Relaxed crystal structures

Cs5Au3O2 (Pbam), relaxed in r2SCAN+rVV10:
{"group": "Pbam", "cell": {"a": 7.594, "b": 14.676, "c": 5.92}, "sites": [["Au", "2a", 0, 0, 0], ["O", "4g", 0.1666, 0.1066, 0], ["Cs", "2c", 0.5, 0, 0], ["Cs", "4h", 0.169, 0.1033, 0.5], ["Cs", "4g", 0.3718, 0.2673, 0], ["Au", "4h", 0.1446, 0.3574, 0.5]]}

Cs3Au3P2 (R-3m), relaxed in r2SCAN+rVV10:
{"group": "R-3m", "cell": {"a": 6.496, "c": 20.499}, "sites": [["Cs", "6c", 0, 0, 0.0897], ["Cs", "3b", 0, 0, 0.5], ["Au", "9e", 0.5, 0, 0], ["P", "6c", 0, 0, 0.261]]}

CsAu2P (P4/nmm), relaxed in r2SCAN+rVV10:
{"group": "P4/nmm", "origin": 2, "cell": {"a": 6.001, "c": 6.311}, "sites": [["Cs", "2b", 0.75, 0.25, 0.5], ["Au", "4d", 0, 0, 0], ["P", "2c", 0.25, 0.25, 0.1833]]}

NaAu2P (I41/amd), relaxed in r2SCAN+rVV10:
{"group": "I4_1/amd", "origin": 2, "cell": {"a": 7.913, "c": 10.748}, "sites": [["P", "8e", 0, 0.75, 0.321], ["Na", "8d", 0, 0, 0.5], ["Au", "16h", 0, -0.0046, 0.1932]]}

LiAu2P (I41/amd), relaxed in r2SCAN+rVV10:
{"group": "I4_1/amd", "origin": 2, "cell": {"a": 7.747, "c": 10.499}, "sites": [["P", "8e", 0, 0.75, 0.3423], ["Li", "8d", 0, 0, 0.5], ["Au", "16h", 0, -0.0024, 0.2157]]}

CsAu2P (I41/amd), relaxed in r2SCAN+rVV10:
{"group": "I4_1/amd", "origin": 2, "cell": {"a": 6.09, "c": 14.102}, "sites": [["P", "4a", 0, 0.75, 0.125], ["Cs", "4b", 0, 0.25, 0.375], ["Au", "8c", 0, 0, 0]]}

CsAu3P2H2 (P-3m1), relaxed in r2SCAN+rVV10:
{"group": "P-3m1", "cell": {"a": 7.241, "c": 4.367}, "sites": [["Cs", "1b", 0, 0, 0.5], ["Au", "3e", 0.5, 0, 0], ["P", "2d", "1/3", "2/3", 0.2234], ["H", "2d", "1/3", "2/3", 0.548]]}

Cs2Au3P2H (R-3m), relaxed in r2SCAN+rVV10:
{"group": "R-3m", "cell": {"a": 6.714, "c": 34.17}, "sites": [["Cs", "3a", 0, 0, 0], ["Cs", "3b", 0, 0, 0.5], ["Cs", "6c", 0, 0, 0.1158], ["Au", "18h", 0.5094, 0.4906, 0.0712], ["P", "6c", 0, 0, 0.3724], ["P", "6c", 0, 0, 0.218], ["H", "6c", 0, 0, 0.3306]]}

CsAu2P (R-3m), relaxed in r2SCAN+rVV10:
{"group": "R-3m", "cell": {"a": 6.471, "c": 22.204}, "sites": [["Cs", "6c", 0, 0, 0.0984], ["Au", "9e", 0.5, 0, 0], ["Au", "3b", 0, 0, 0.5], ["P", "6c", 0, 0, 0.3963]]}
